Relaxed structures: P63/mmc LaSeF(0001) on Pmn21 Cu2CdSiS4(010)

6 cells of LaSeF(0001) on 2 of Cu2CdSiS4(010), with [01-10] along [100]; the film is strained by +4.0% and −1.3% in the plane and −0.9% along its normal. The learned potential PET-MAD placed the film on the substrate, for up to three pairs of terminations. DFT then relaxed up to 6 Å on each side of the interface, with the rest of the substrate held and the rest of the film rigid, and the same atoms of each slab alone.

The interface (16 Cd, 32 Cu, 30 F, 30 La, 64 S, 30 Se and 16 Si atoms), relaxed in r2SCAN+rVV10:
218
Lattice="0 7.5793 0 -12.447 0 0 0 0 60.48" pbc="T T F"
S -11.631 1.709 6.728
S -5.407 1.709 6.728
S -11.627 5.879 6.727
S -5.404 5.879 6.727
Cu -9.551 1.845 7.468
Cu -3.327 1.845 7.468
Cu -9.55 5.731 7.473
Cu -3.327 5.731 7.473
S -8.306 7.578 7.477
S -2.083 7.578 7.477
Si -12.382 0.003 7.748
Si -6.158 0.003 7.748
Cd -12.331 3.796 7.981
Cd -6.108 3.796 7.981
S -8.683 3.788 8.137
S -2.46 3.788 8.137
S -11.865 0.005 9.855
Cd -9.312 0.001 9.886
S -5.641 0.005 9.855
Cd -3.089 0.001 9.886
Si -9.292 3.791 10.194
Si -3.068 3.791 10.194
S -11.422 3.792 10.363
S -5.199 3.792 10.363
Cu -12.436 1.859 11.044
Cu -6.212 1.859 11.044
Cu -12.437 5.728 11.042
Cu -6.214 5.728 11.042
S -8.486 2.068 11.174
S -2.263 2.068 11.174
S -8.487 5.515 11.172
S -2.263 5.515 11.172
S -11.607 1.698 13.195
S -5.383 1.698 13.195
S -11.607 5.881 13.195
S -5.383 5.881 13.195
Cu -9.338 1.911 13.304
Cu -3.114 1.911 13.304
Cu -9.338 5.668 13.304
Cu -3.114 5.668 13.304
S -8.313 0 14.035
S -2.09 0 14.035
Si -12.405 0 14.22
Si -6.181 0 14.22
Cd -12.428 3.79 14.408
Cd -6.205 3.79 14.408
S -8.74 3.79 14.479
S -2.517 3.79 14.479
S -11.852 0 16.289
S -5.629 0 16.289
Cd -9.317 0 16.359
Cd -3.093 0 16.359
Si -9.293 3.79 16.548
Si -3.07 3.79 16.548
S -11.425 3.79 16.733
S -5.202 3.79 16.733
Cu -6.226 1.879 17.464
Cu -0.003 1.879 17.464
Cu -6.226 5.7 17.464
Cu -0.003 5.7 17.464
S -8.495 2.091 17.573
S -2.271 2.091 17.573
S -8.495 5.488 17.573
S -2.271 5.488 17.573
S -11.607 1.698 19.609
S -5.383 1.698 19.609
S -11.607 5.881 19.609
S -5.383 5.881 19.609
Cu -9.338 1.911 19.719
Cu -3.114 1.911 19.719
Cu -9.338 5.668 19.719
Cu -3.114 5.668 19.719
S -8.313 0 20.45
S -2.09 0 20.45
Si -12.405 0 20.635
Si -6.181 0 20.635
Cd -12.428 3.79 20.823
Cd -6.205 3.79 20.823
S -8.74 3.79 20.894
S -2.517 3.79 20.894
S -11.852 0 22.703
S -5.629 0 22.703
Cd -9.317 0 22.774
Cd -3.093 0 22.774
Si -9.293 3.79 22.962
Si -3.07 3.79 22.962
S -11.425 3.79 23.148
S -5.202 3.79 23.148
Cu -6.226 1.879 23.879
Cu -0.003 1.879 23.879
Cu -6.226 5.7 23.879
Cu -0.003 5.7 23.879
S -8.495 2.091 23.988
S -2.271 2.091 23.988
S -8.495 5.488 23.988
S -2.271 5.488 23.988
S -11.617 1.714 26.016
S -5.38 1.726 26.034
S -11.622 5.841 26.008
S -5.382 5.858 26.027
Cu -9.347 1.926 26.132
Cu -3.099 1.916 26.146
Cu -9.35 5.667 26.129
Cu -3.104 5.696 26.136
S -8.313 0.007 26.823
S -2.103 0.01 26.916
Si -6.184 0 27.004
Si -12.412 7.564 26.995
S -8.747 3.798 27.297
Cd -6.193 3.798 27.329
S -2.55 3.814 27.323
Cd 0 3.773 27.308
S -11.756 7.531 29.027
S -5.607 7.56 29.09
Cd -9.2 7.514 29.185
Cd -3.07 7.547 29.323
Si -9.282 3.811 29.384
Si -3.009 3.825 29.428
S -11.415 3.788 29.688
S -5.169 3.781 29.747
Cu -0.054 1.882 29.812
Cu -6.418 1.956 29.753
Cu -6.426 5.604 29.814
Cu -0.169 5.636 29.805
S -8.546 2.087 30.394
S -2.187 2.103 30.36
S -8.538 5.458 30.478
S -2.256 5.481 30.506
F -3.847 0.184 32.022
F -12.041 0.4 31.953
F -7.83 0.055 32.199
La -5.821 0.629 33.233
La -9.953 0.677 33.155
La -1.7 0.66 33.162
Se -12.057 2.132 34.699
Se -7.914 2.163 34.707
Se -3.732 2.153 34.703
Se -5.819 5.949 34.834
Se -9.985 6 34.796
Se -1.682 5.982 34.801
F -9.978 0.939 36.79
F -5.828 0.933 36.759
F -1.679 0.933 36.79
La -9.981 3.427 36.781
La -5.83 3.426 36.796
La -1.675 3.425 36.783
F -12.051 4.647 36.78
F -7.91 4.648 36.793
F -3.749 4.64 36.798
La -12.053 7.189 36.809
La -7.911 7.184 36.823
La -3.747 7.18 36.829
Se -12.053 2.18 38.834
Se -7.904 2.18 38.834
Se -3.755 2.18 38.834
Se -9.978 5.97 38.834
Se -5.829 5.97 38.834
Se -1.68 5.97 38.834
La -9.979 0.953 40.863
La -5.83 0.953 40.863
La -1.681 0.953 40.863
F -9.979 3.469 40.862
F -5.83 3.469 40.862
F -1.681 3.469 40.862
La -12.053 4.743 40.863
La -7.904 4.743 40.863
La -3.755 4.743 40.863
F -12.053 7.258 40.862
F -7.904 7.258 40.862
F -3.755 7.258 40.862
Se -12.053 2.179 42.893
Se -7.904 2.179 42.893
Se -3.755 2.179 42.893
Se -9.979 5.969 42.893
Se -5.83 5.969 42.893
Se -1.681 5.969 42.893
F -9.979 0.891 44.921
F -5.83 0.891 44.921
F -1.681 0.891 44.921
La -9.979 3.407 44.922
La -5.83 3.407 44.922
La -1.681 3.407 44.922
F -12.054 4.681 44.921
F -7.905 4.681 44.921
F -3.756 4.681 44.921
La -12.053 7.197 44.922
La -7.904 7.197 44.922
La -3.755 7.197 44.922
Se -12.053 2.18 46.952
Se -7.904 2.18 46.952
Se -3.755 2.18 46.952
Se -9.978 5.97 46.952
Se -5.829 5.97 46.952
Se -1.68 5.97 46.952
La -9.975 0.967 48.972
La -5.826 0.967 48.972
La -1.677 0.967 48.972
F -9.975 3.507 49.011
F -5.826 3.507 49.011
F -1.677 3.507 49.011
La -12.049 4.743 49.019
La -7.9 4.743 49.019
La -3.751 4.743 49.019
F -12.049 7.223 48.958
F -7.9 7.223 48.958
F -3.751 7.223 48.958
Se -12.056 2.16 50.973
Se -7.907 2.16 50.973
Se -3.758 2.16 50.973
Se -9.974 6.047 51.062
Se -5.825 6.047 51.062
Se -1.676 6.047 51.062
La -12.05 7.536 52.63
La -7.901 7.536 52.63
La -3.752 7.536 52.63
F -9.974 0.269 53.756
F -5.825 0.269 53.756
F -1.676 0.269 53.756

The strained slab of P63/mmc LaSeF(0001) alone (30 F, 30 La and 30 Se atoms), relaxed in r2SCAN+rVV10:
90
Lattice="0 7.5793 0 -12.447 0 0 0 0 35.84" pbc="T T F"
F -12.059 0.388 7.03
F -7.91 0.388 7.03
F -3.761 0.388 7.03
La -9.985 0.669 8.182
La -5.836 0.669 8.181
La -1.687 0.669 8.181
Se -12.06 2.15 9.748
Se -7.911 2.15 9.748
Se -3.762 2.15 9.748
Se -9.986 6.019 9.832
Se -5.837 6.019 9.832
Se -1.688 6.019 9.832
F -9.986 0.963 11.832
F -5.837 0.963 11.832
F -1.688 0.963 11.832
La -9.986 3.45 11.82
La -5.837 3.45 11.82
La -1.688 3.45 11.82
F -12.061 4.675 11.81
F -7.912 4.675 11.81
F -3.763 4.675 11.81
La -12.061 7.219 11.855
La -7.912 7.219 11.855
La -3.763 7.219 11.855
Se -12.061 2.217 13.864
Se -7.912 2.217 13.864
Se -3.763 2.217 13.864
Se -9.987 6.007 13.864
Se -5.838 6.007 13.864
Se -1.689 6.007 13.864
La -9.987 0.99 15.893
La -5.838 0.99 15.893
La -1.689 0.99 15.893
F -9.987 3.506 15.892
F -5.838 3.506 15.892
F -1.689 3.506 15.892
La -12.062 4.78 15.893
La -7.913 4.78 15.893
La -3.764 4.78 15.893
F -12.062 7.295 15.892
F -7.913 7.295 15.892
F -3.764 7.295 15.892
Se -12.061 2.216 17.923
Se -7.912 2.216 17.923
Se -3.763 2.216 17.923
Se -9.987 6.006 17.923
Se -5.838 6.006 17.923
Se -1.689 6.006 17.923
F -9.988 0.929 19.952
F -5.839 0.929 19.952
F -1.69 0.929 19.952
La -9.987 3.444 19.952
La -5.838 3.444 19.952
La -1.689 3.444 19.952
F -12.062 4.718 19.952
F -7.913 4.718 19.952
F -3.764 4.718 19.952
La -12.062 7.234 19.952
La -7.913 7.234 19.952
La -3.764 7.234 19.952
Se -12.061 2.217 21.982
Se -7.912 2.217 21.982
Se -3.763 2.217 21.982
Se -9.987 6.007 21.982
Se -5.838 6.007 21.982
Se -1.689 6.007 21.982
La -9.983 1.004 24.003
La -5.834 1.004 24.003
La -1.685 1.004 24.003
F -9.983 3.544 24.041
F -5.835 3.544 24.041
F -1.685 3.544 24.041
La -12.057 4.78 24.049
La -7.908 4.78 24.049
La -3.759 4.78 24.049
F -12.057 7.26 23.988
F -7.908 7.26 23.988
F -3.759 7.26 23.988
Se -12.064 2.197 26.003
Se -7.915 2.197 26.003
Se -3.766 2.197 26.003
Se -9.982 6.084 26.092
Se -5.833 6.084 26.092
Se -1.684 6.084 26.092
La -12.058 7.573 27.66
La -7.909 7.573 27.66
La -3.76 7.573 27.66
F -9.982 0.306 28.786
F -5.833 0.306 28.786
F -1.684 0.306 28.786

The interface (16 Cd, 32 Cu, 30 F, 30 La, 64 S, 30 Se and 16 Si atoms), relaxed in r2SCAN+rVV10:
218
Lattice="0 7.5793 0 -12.447 0 0 0 0 60.48" pbc="T T F"
S -11.631 1.709 7.686
S -5.407 1.709 7.686
S -11.627 5.879 7.684
S -5.404 5.879 7.684
Cu -9.551 1.845 8.425
Cu -3.327 1.845 8.425
Cu -9.55 5.731 8.431
Cu -3.327 5.731 8.431
S -8.306 7.578 8.434
S -2.083 7.578 8.434
Si -12.382 0.003 8.705
Si -6.158 0.003 8.705
Cd -12.331 3.796 8.939
Cd -6.108 3.796 8.939
S -8.683 3.788 9.094
S -2.46 3.788 9.094
S -11.865 0.005 10.812
Cd -9.312 0.001 10.844
S -5.641 0.005 10.812
Cd -3.089 0.001 10.844
Si -9.292 3.791 11.151
Si -3.068 3.791 11.151
S -11.422 3.792 11.32
S -5.199 3.792 11.32
Cu -12.436 1.859 12.001
Cu -6.212 1.859 12.001
Cu -12.437 5.728 11.999
Cu -6.214 5.728 11.999
S -8.486 2.068 12.131
S -2.263 2.068 12.131
S -8.487 5.515 12.129
S -2.263 5.515 12.129
S -11.607 1.698 14.152
S -5.383 1.698 14.152
S -11.607 5.881 14.152
S -5.383 5.881 14.152
Cu -9.338 1.911 14.261
Cu -3.114 1.911 14.261
Cu -9.338 5.668 14.261
Cu -3.114 5.668 14.261
S -8.313 0 14.992
S -2.09 0 14.992
Si -12.405 0 15.177
Si -6.181 0 15.177
Cd -12.428 3.79 15.365
S -8.74 3.79 15.436
Cd -6.205 3.79 15.365
S -2.517 3.79 15.436
S -11.852 0 17.246
S -5.629 0 17.246
Cd -9.317 0 17.317
Cd -3.093 0 17.317
Si -9.293 3.79 17.505
Si -3.07 3.79 17.505
S -11.425 3.79 17.69
S -5.202 3.79 17.69
Cu -6.226 1.879 18.421
Cu -0.003 1.879 18.421
Cu -6.226 5.7 18.421
Cu -0.003 5.7 18.421
S -8.495 2.091 18.53
S -2.271 2.091 18.53
S -8.495 5.488 18.53
S -2.271 5.488 18.53
S -11.607 1.698 20.567
S -5.383 1.698 20.567
S -11.607 5.881 20.567
S -5.383 5.881 20.567
Cu -9.338 1.911 20.676
Cu -3.114 1.911 20.676
Cu -9.338 5.668 20.676
Cu -3.114 5.668 20.676
S -8.313 0 21.407
S -2.09 0 21.407
Si -12.405 0 21.592
Si -6.181 0 21.592
Cd -12.428 3.79 21.78
Cd -6.205 3.79 21.78
S -8.74 3.79 21.851
S -2.517 3.79 21.851
S -11.852 0 23.661
Cd -9.317 0 23.732
S -5.629 0 23.661
Cd -3.093 0 23.732
Si -9.293 3.79 23.92
Si -3.07 3.79 23.92
S -11.425 3.79 24.105
S -5.202 3.79 24.105
Cu -6.226 1.879 24.836
Cu -0.003 1.879 24.836
Cu -6.226 5.7 24.836
Cu -0.003 5.7 24.836
S -8.495 2.091 24.945
S -2.271 2.091 24.945
S -8.495 5.488 24.945
S -2.271 5.488 24.945
S -11.598 1.751 26.939
S -11.598 5.837 26.933
S -5.37 1.725 27.007
S -5.391 5.819 26.987
Cu -9.317 1.919 27.1
Cu -3.08 1.916 27.118
Cu -9.319 5.696 27.09
Cu -3.111 5.714 27.089
Si -12.395 0 27.869
S -8.289 0.013 27.861
S -2.094 0.008 27.907
Si -6.146 7.558 27.974
Cd -12.439 3.789 28.266
S -8.696 3.814 28.253
S -2.541 3.833 28.333
Cd -6.124 3.756 28.402
S -11.693 7.576 29.852
S -5.501 7.506 30.018
Cd -9.172 0.005 30.253
Si -9.274 3.878 30.311
Cd -2.935 7.524 30.38
Si -2.888 3.734 30.455
S -11.387 4.007 30.619
S -5.064 3.593 30.846
Cu -6.205 5.494 30.773
Cu -12.16 1.937 30.882
Cu -6.366 1.687 31.199
S -1.897 2.095 31.309
Cu -12.388 5.952 31.347
S -8.598 2.195 31.388
S -8.382 5.464 31.416
S -2.136 5.374 31.58
Se -11.636 0.173 32.909
Se -7.172 0.22 33.16
Se -3.609 0.203 33.182
F -11.567 3.106 34.22
F -7.427 3.1 34.382
F -3.356 3.091 34.367
La -9.486 1.496 34.515
La -1.326 1.486 34.514
F -9.526 6.498 34.687
La -3.305 5.418 34.836
F -1.243 6.508 34.752
La -11.613 5.425 34.86
La -7.465 5.422 34.862
La -5.389 1.541 34.953
F -5.393 6.4 35.122
Se -11.602 0.365 36.744
Se -9.546 4.035 36.724
Se -1.221 4.019 36.716
Se -7.535 0.358 36.84
Se -3.25 0.359 36.846
Se -5.388 4.021 36.838
F -9.536 1.595 38.824
F -5.387 1.595 38.824
F -1.238 1.595 38.824
La -11.61 2.87 38.825
La -7.461 2.87 38.825
La -3.312 2.87 38.825
F -11.61 5.385 38.824
F -7.461 5.385 38.824
F -3.312 5.385 38.824
La -9.536 6.659 38.825
La -5.387 6.659 38.825
La -1.238 6.659 38.825
Se -11.61 0.306 40.855
Se -7.461 0.306 40.855
Se -3.312 0.306 40.855
Se -9.536 4.095 40.855
Se -5.386 4.095 40.855
Se -1.238 4.095 40.855
La -9.536 1.534 42.884
La -5.387 1.534 42.884
La -1.238 1.534 42.884
F -11.611 2.808 42.883
F -7.462 2.808 42.883
F -3.313 2.808 42.883
La -11.61 5.324 42.884
La -7.461 5.324 42.884
La -3.312 5.324 42.884
F -9.536 6.597 42.883
F -5.387 6.597 42.883
F -1.238 6.597 42.883
Se -11.61 0.307 44.913
Se -7.461 0.307 44.913
Se -3.312 0.307 44.913
Se -9.535 4.096 44.913
Se -5.386 4.096 44.913
Se -1.237 4.096 44.913
F -9.536 1.595 46.942
F -5.387 1.595 46.942
F -1.238 1.595 46.942
La -11.61 2.87 46.943
La -7.461 2.87 46.943
La -3.312 2.87 46.943
F -11.61 5.385 46.942
F -7.461 5.385 46.942
F -3.312 5.385 46.942
La -9.536 6.659 46.943
La -5.387 6.659 46.943
La -1.238 6.659 46.943
Se -11.613 0.225 48.992
Se -7.464 0.225 48.992
Se -3.315 0.225 48.992
Se -9.539 4.149 48.954
Se -5.39 4.149 48.954
Se -1.241 4.149 48.954
La -9.537 1.654 50.83
La -5.389 1.654 50.83
La -1.24 1.654 50.83
F -11.612 2.683 50.898
F -7.463 2.683 50.898
F -3.314 2.683 50.898
La -11.614 5.204 51.225
La -7.465 5.204 51.225
La -3.316 5.204 51.225
F -9.534 6.947 51.544
F -5.385 6.947 51.544
F -1.236 6.947 51.544
Se -9.537 3.935 52.81
Se -5.388 3.935 52.81
Se -1.239 3.935 52.81

The strained slab of P63/mmc LaSeF(0001) alone (30 F, 30 La and 30 Se atoms), relaxed in r2SCAN+rVV10:
90
Lattice="0 7.5793 0 -12.447 0 0 0 0 33.6" pbc="T T F"
Se -11.605 0.195 6.883
Se -7.456 0.195 6.883
Se -3.307 0.195 6.883
F -11.607 3.205 8.139
F -7.458 3.205 8.139
F -3.309 3.205 8.139
La -9.53 1.449 8.505
La -5.381 1.449 8.505
La -1.232 1.449 8.505
La -11.605 5.477 8.833
La -7.456 5.477 8.833
La -3.307 5.477 8.833
F -9.531 6.503 8.774
F -5.382 6.503 8.774
F -1.233 6.503 8.774
Se -11.605 0.397 10.727
Se -7.456 0.397 10.727
Se -3.307 0.397 10.727
Se -9.53 4.031 10.671
Se -5.382 4.031 10.671
Se -1.232 4.031 10.671
F -9.53 1.626 12.74
F -5.381 1.626 12.74
F -1.232 1.626 12.74
La -11.605 2.9 12.741
La -7.456 2.9 12.741
La -3.307 2.9 12.741
F -11.605 5.416 12.74
F -7.456 5.416 12.74
F -3.307 5.416 12.74
La -9.53 6.69 12.741
La -5.381 6.69 12.741
La -1.232 6.69 12.741
Se -11.604 0.337 14.771
Se -7.455 0.337 14.771
Se -3.306 0.337 14.771
Se -9.53 4.126 14.771
Se -5.381 4.126 14.771
Se -1.232 4.126 14.771
La -9.53 1.565 16.8
La -5.381 1.565 16.8
La -1.232 1.565 16.8
F -11.605 2.839 16.799
F -7.456 2.839 16.799
F -3.307 2.839 16.799
La -11.605 5.354 16.8
La -7.456 5.354 16.8
La -3.307 5.354 16.8
F -9.531 6.628 16.799
F -5.382 6.628 16.799
F -1.233 6.628 16.799
Se -11.604 0.338 18.83
Se -7.455 0.338 18.83
Se -3.306 0.338 18.83
Se -9.53 4.127 18.83
Se -5.381 4.127 18.83
Se -1.232 4.127 18.83
F -9.53 1.626 20.858
F -5.381 1.626 20.858
F -1.232 1.626 20.858
La -11.605 2.9 20.859
La -7.456 2.9 20.859
La -3.307 2.9 20.859
F -11.605 5.416 20.858
F -7.456 5.416 20.858
F -3.307 5.416 20.858
La -9.53 6.69 20.859
La -5.381 6.69 20.859
La -1.232 6.69 20.859
Se -11.607 0.256 22.908
Se -7.458 0.256 22.908
Se -3.309 0.256 22.908
Se -9.533 4.179 22.87
Se -5.384 4.179 22.87
Se -1.235 4.179 22.87
La -9.532 1.685 24.746
La -5.383 1.685 24.746
La -1.234 1.685 24.746
F -11.607 2.714 24.814
F -7.458 2.714 24.814
F -3.309 2.714 24.814
La -11.608 5.235 25.141
La -7.459 5.235 25.141
La -3.31 5.235 25.141
F -9.529 6.978 25.46
F -5.38 6.978 25.46
F -1.231 6.978 25.46
Se -9.531 3.966 26.726
Se -5.382 3.966 26.726
Se -1.233 3.966 26.726
